Relaxed structures from a DFT study of SiH3 adsorbed on Si-terminated C54-TiSi2(111)

They can include metastable forms and reference structures, such as a clean host or a free molecule. Learned potentials proposed many of the starting structures, and made any amorphous part.

A slab (H3Si49Ti24), relaxed in rev-vdW-DF2 with the first 30 atoms held:
76
Lattice="11.8869 0 0 -3.2621 11.4608 0 0 0 22.5" pbc="T T F"
Si 0.07 2.651 6
Si 6.014 2.651 6
Si 2.945 6.471 6
Si 8.889 6.471 6
Si -0.123 10.292 6
Si 5.82 10.292 6
Si 3.042 1.896 6.934
Si 8.986 1.896 6.934
Si -0.026 5.716 6.934
Si 5.917 5.716 6.934
Si 2.849 9.536 6.934
Si 8.792 9.536 6.934
Ti 5.072 0.384 7.256
Ti 11.016 0.384 7.256
Ti 2.004 4.204 7.256
Ti 7.947 4.204 7.256
Ti -1.065 8.024 7.256
Ti 4.879 8.024 7.256
Ti -0.968 3.448 8.19
Ti 4.975 3.448 8.19
Ti 1.907 7.269 8.19
Ti 7.85 7.269 8.19
Ti -1.162 11.089 8.19
Ti 4.782 11.089 8.19
Si 1.062 1.936 8.512
Si 7.005 1.936 8.512
Si 3.937 5.757 8.512
Si 9.88 5.757 8.512
Si 0.868 9.577 8.512
Si 6.812 9.577 8.512
Si 3.991 1.212 9.455
Si 9.939 1.211 9.463
Si 0.926 5.037 9.456
Si 6.856 5.049 9.452
Si -2.139 8.85 9.456
Si 3.797 8.856 9.452
Si 2.925 3.465 9.736
Si -0.146 7.275 9.728
Si 5.787 7.285 9.735
Si 2.716 11.092 9.722
Si 8.67 11.091 9.727
Si 8.832 3.466 9.758
Si -0.011 2.721 10.505
Si 5.907 2.728 10.511
Si 2.827 6.522 10.541
Si 8.761 6.508 10.522
Si -0.244 10.343 10.538
Si 5.699 10.34 10.537
Ti 1.982 1.181 11.127
Ti 7.924 1.175 11.11
Ti -1.069 5.005 11.144
Ti 4.868 5.008 11.148
Ti 1.795 8.826 11.118
Ti 7.741 8.826 11.13
Ti 4.912 0.445 11.885
Ti 10.88 0.439 11.891
Ti 1.852 4.293 11.883
Ti -1.183 8.113 11.879
Ti 4.711 8.102 11.892
Ti 7.778 4.295 12.003
Si -2.328 10.387 12.249
Si 9.721 2.696 12.341
Si 3.762 2.753 12.27
Si 0.727 6.578 12.275
Si 6.653 6.601 12.273
Si 3.605 10.4 12.25
Si 6.074 2.565 12.842
Si 0.206 2.613 12.858
Si 3.062 6.447 12.902
Si 8.982 6.566 12.86
Si 0.002 10.261 12.904
Si 5.936 10.275 12.896
H 7.737 4.396 14.076
Si 8.932 3.475 14.421
H 9.884 4.336 15.187
H 8.342 2.417 15.296

A slab (H3Si49Ti24), relaxed in rev-vdW-DF2 with the first 30 atoms held:
76
Lattice="11.8869 0 0 -3.2621 11.4608 0 0 0 22.5" pbc="T T F"
Si 0.07 2.651 6
Si 6.014 2.651 6
Si 2.945 6.471 6
Si 8.889 6.471 6
Si -0.123 10.292 6
Si 5.82 10.292 6
Si 3.042 1.896 6.934
Si 8.986 1.896 6.934
Si -0.026 5.716 6.934
Si 5.917 5.716 6.934
Si 2.849 9.536 6.934
Si 8.792 9.536 6.934
Ti 5.072 0.384 7.256
Ti 11.016 0.384 7.256
Ti 2.004 4.204 7.256
Ti 7.947 4.204 7.256
Ti -1.065 8.024 7.256
Ti 4.879 8.024 7.256
Ti -0.968 3.448 8.19
Ti 4.975 3.448 8.19
Ti 1.907 7.269 8.19
Ti 7.85 7.269 8.19
Ti -1.162 11.089 8.19
Ti 4.782 11.089 8.19
Si 1.062 1.936 8.512
Si 7.005 1.936 8.512
Si 3.937 5.757 8.512
Si 9.88 5.757 8.512
Si 0.868 9.577 8.512
Si 6.812 9.577 8.512
Si 6.867 5.027 9.446
Si 4 1.205 9.459
Si 9.937 1.208 9.455
Si 0.934 5.034 9.456
Si -2.156 8.854 9.452
Si 3.804 8.85 9.461
Si 2.923 3.449 9.733
Si 8.864 3.456 9.721
Si -0.158 7.276 9.746
Si 5.799 7.272 9.72
Si 2.732 11.09 9.727
Si 8.671 11.097 9.736
Si -0.046 2.69 10.542
Si 5.887 2.695 10.545
Si 2.844 6.529 10.544
Si -0.255 10.319 10.526
Si 5.699 10.343 10.545
Si 8.787 6.55 10.601
Ti 1.993 1.177 11.127
Ti 7.934 1.181 11.124
Ti -1.072 4.996 11.115
Ti 4.878 5.005 11.125
Ti 1.797 8.825 11.139
Ti 7.734 8.828 11.117
Ti 10.867 0.446 11.898
Ti 4.955 0.453 11.886
Ti 7.794 4.23 11.884
Ti 1.873 4.255 11.898
Ti 4.765 8.071 11.903
Ti -1.196 8.072 11.984
Si 9.766 2.735 12.238
Si 0.777 6.545 12.207
Si 6.787 6.576 12.213
Si 3.825 2.746 12.256
Si -2.339 10.392 12.266
Si 3.632 10.378 12.259
Si 0.207 2.611 12.907
Si 6.159 2.593 12.914
Si 3.1 6.409 12.908
Si 5.97 10.233 12.906
Si 0.001 10.339 12.864
Si 9.104 6.105 12.992
H -0.817 8.268 13.928
Si -1.792 7.308 14.685
H -0.856 6.509 15.53
H 9.214 8.186 15.509

A slab (H3Si49Ti24), relaxed in rev-vdW-DF2 with the first 30 atoms held:
76
Lattice="11.8869 0 0 -3.2621 11.4608 0 0 0 22.5" pbc="T T F"
Si 0.07 2.651 6
Si 6.014 2.651 6
Si 2.945 6.471 6
Si 8.889 6.471 6
Si -0.123 10.292 6
Si 5.82 10.292 6
Si 3.042 1.896 6.934
Si 8.986 1.896 6.934
Si -0.026 5.716 6.934
Si 5.917 5.716 6.934
Si 2.849 9.536 6.934
Si 8.792 9.536 6.934
Ti 5.072 0.384 7.256
Ti 11.016 0.384 7.256
Ti 2.004 4.204 7.256
Ti 7.947 4.204 7.256
Ti -1.065 8.024 7.256
Ti 4.879 8.024 7.256
Ti -0.968 3.448 8.19
Ti 4.975 3.448 8.19
Ti 1.907 7.269 8.19
Ti 7.85 7.269 8.19
Ti -1.162 11.089 8.19
Ti 4.782 11.089 8.19
Si 1.062 1.936 8.512
Si 7.005 1.936 8.512
Si 3.937 5.757 8.512
Si 9.88 5.757 8.512
Si 0.868 9.577 8.512
Si 6.812 9.577 8.512
Si 3.798 8.848 9.446
Si 3.998 1.21 9.462
Si 9.924 1.213 9.452
Si 0.932 5.026 9.459
Si 6.869 5.029 9.456
Si -2.134 8.855 9.456
Si 2.926 3.449 9.727
Si 8.865 3.456 9.736
Si -0.145 7.268 9.733
Si 5.795 7.276 9.721
Si 2.73 11.092 9.72
Si 8.66 11.097 9.746
Si -0.062 2.68 10.526
Si 5.893 2.703 10.545
Si 2.819 6.516 10.544
Si 8.772 6.511 10.542
Si -0.225 10.35 10.544
Si 5.718 10.37 10.601
Ti 1.991 1.185 11.139
Ti 7.927 1.188 11.117
Ti -1.075 4.997 11.127
Ti 4.865 5.001 11.124
Ti 1.809 8.826 11.125
Ti 7.746 8.817 11.115
Ti 4.959 0.431 11.903
Ti 1.887 4.274 11.886
Ti 7.799 4.267 11.898
Ti -1.195 8.076 11.898
Ti 4.726 8.051 11.884
Ti 10.885 0.431 11.984
Si 6.697 6.556 12.238
Si -2.291 10.366 12.209
Si 3.72 10.397 12.213
Si 3.826 2.737 12.259
Si 9.742 2.753 12.267
Si 0.756 6.566 12.256
Si 6.163 2.594 12.906
Si 0.195 2.698 12.865
Si 3.09 6.415 12.914
Si 9.025 6.433 12.907
Si 0.032 10.23 12.908
Si 6.037 9.925 12.992
H 11.257 0.626 13.931
Si 7.014 11.133 14.688
H 9.388 0.552 15.503
H 7.947 10.34 15.542

A slab (H3Si49Ti24), relaxed in rev-vdW-DF2 with the first 30 atoms held:
76
Lattice="11.8869 0 0 -3.2621 11.4608 0 0 0 22.5" pbc="T T F"
Si 0.07 2.651 6
Si 6.014 2.651 6
Si 2.945 6.471 6
Si 8.889 6.471 6
Si -0.123 10.292 6
Si 5.82 10.292 6
Si 3.042 1.896 6.934
Si 8.986 1.896 6.934
Si -0.026 5.716 6.934
Si 5.917 5.716 6.934
Si 2.849 9.536 6.934
Si 8.792 9.536 6.934
Ti 5.072 0.384 7.256
Ti 11.016 0.384 7.256
Ti 2.004 4.204 7.256
Ti 7.947 4.204 7.256
Ti -1.065 8.024 7.256
Ti 4.879 8.024 7.256
Ti -0.968 3.448 8.19
Ti 4.975 3.448 8.19
Ti 1.907 7.269 8.19
Ti 7.85 7.269 8.19
Ti -1.162 11.089 8.19
Ti 4.782 11.089 8.19
Si 1.062 1.936 8.512
Si 7.005 1.936 8.512
Si 3.937 5.757 8.512
Si 9.88 5.757 8.512
Si 0.868 9.577 8.512
Si 6.812 9.577 8.512
Si 3.793 8.869 9.449
Si 3.997 1.208 9.457
Si 9.932 1.209 9.454
Si 0.928 5.024 9.459
Si 6.866 5.036 9.457
Si -2.133 8.852 9.452
Si 2.919 3.443 9.728
Si 8.865 3.453 9.731
Si -0.145 7.275 9.732
Si 5.785 7.292 9.742
Si 2.73 11.1 9.723
Si 8.669 11.085 9.733
Si -0.057 2.689 10.541
Si 5.897 2.697 10.545
Si 2.83 6.538 10.508
Si 8.79 6.528 10.54
Si -0.239 10.336 10.54
Si 5.695 10.345 10.615
Ti 1.994 1.173 11.123
Ti 7.931 1.188 11.107
Ti -1.077 4.995 11.128
Ti 4.859 4.994 11.126
Ti 1.802 8.826 11.137
Ti 7.761 8.825 11.112
Ti 4.956 0.426 11.898
Ti 10.871 0.438 11.892
Ti 1.855 4.242 11.896
Ti 7.822 4.254 11.901
Ti -1.213 8.088 11.893
Ti 4.768 8.076 12.023
Si 3.822 2.727 12.244
Si 6.729 6.537 12.177
Si 3.729 10.408 12.237
Si 9.765 2.738 12.257
Si 0.729 6.565 12.255
Si -2.333 10.382 12.286
Si 3.051 6.351 12.831
Si 0.21 2.582 12.903
Si 6.152 2.615 12.907
Si 9.046 6.396 12.905
Si 0.01 10.249 12.897
Si 6.146 10.215 13.065
H 4.637 7.617 13.92
Si 5.615 8.633 14.661
H 6.673 7.795 15.305
H 4.668 9.163 15.689
